Relaxed structures from a DFT study of the (11-21)[1-100] symmetric tilt grain boundary in hcp Hf

They can include metastable forms and reference structures, such as a clean host or a free molecule. Learned potentials proposed many of the starting structures, and made any amorphous part.

One form of the boundary (Hf36), relaxed in r2SCAN:
{"group": "P2_1/c", "cell": {"a": 5.54, "b": 27.37, "c": 5.975, "beta": 117.62}, "sites": [["Hf", "4e", 0.0464, 0.2107, 0.3797], ["Hf", "4e", 0.1306, 0.0969, 0.5894], ["Hf", "4e", 0.1412, 0.1786, 0.9454], ["Hf", "4e", 0.2189, 0.5136, 0.2739], ["Hf", "4e", 0.2332, 0.0698, 0.1361], ["Hf", "4e", 0.3136, 0.6248, 0.448], ["Hf", "4e", 0.3261, 0.5421, 0.82], ["Hf", "4e", 0.4202, 0.653, 0.9955], ["Hf", "4e", 0.4591, 0.7389, 0.652]]}

One form of the boundary (Hf36), relaxed in r2SCAN:
{"group": "P2_1/c", "cell": {"a": 5.54, "b": 27.371, "c": 5.975, "beta": 117.62}, "sites": [["Hf", "4e", 0.0409, 0.7389, 0.848], ["Hf", "4e", 0.0798, 0.653, 0.5045], ["Hf", "4e", 0.1739, 0.5421, 0.6799], ["Hf", "4e", 0.1864, 0.6248, 0.052], ["Hf", "4e", 0.2668, 0.0698, 0.3639], ["Hf", "4e", 0.2811, 0.5136, 0.2261], ["Hf", "4e", 0.3588, 0.1786, 0.5546], ["Hf", "4e", 0.3694, 0.0969, 0.9106], ["Hf", "4e", 0.4537, 0.2107, 0.1203]]}

The cleaved cell (Hf36), relaxed in r2SCAN:
36
Lattice="5.54 0 0 2.77 5.2938 0 0 0 40.3704" pbc="T T F"
Hf 5.232 4.322 7.101
Hf 4.509 1.211 7.728
Hf 2.616 3.697 8.364
Hf 1.576 0.869 9.196
Hf 5.276 3.255 9.877
Hf 4.405 0.343 10.652
Hf 2.532 2.747 11.449
Hf 4.395 5.147 12.207
Hf 5.321 2.259 12.966
Hf 7.153 4.68 13.729
Hf 2.559 1.784 14.475
Hf 4.363 4.231 15.244
Hf 5.29 1.329 16.004
Hf 7.166 3.673 16.713
Hf 2.68 0.686 17.582
Hf 4.125 3.169 18.351
Hf 5.509 0.519 18.97
Hf 6.832 3.335 19.745
Hf 3.017 1.028 20.612
Hf 3.908 3.982 21.318
Hf 5.747 1.589 22.087
Hf 6.719 4.433 22.85
Hf 3.001 2.032 23.593
Hf 3.937 4.912 24.35
Hf 5.784 2.509 25.124
Hf 3.92 0.113 25.883
Hf 3.006 3.008 26.646
Hf 1.164 0.585 27.42
Hf 5.78 3.473 28.16
Hf 3.923 1.069 28.921
Hf 3.022 3.953 29.725
Hf 1.117 1.581 30.496
Hf 5.728 4.488 31.176
Hf 4.001 2.019 32.015
Hf 3.122 4.829 32.643
Hf 6.62 2.647 33.27
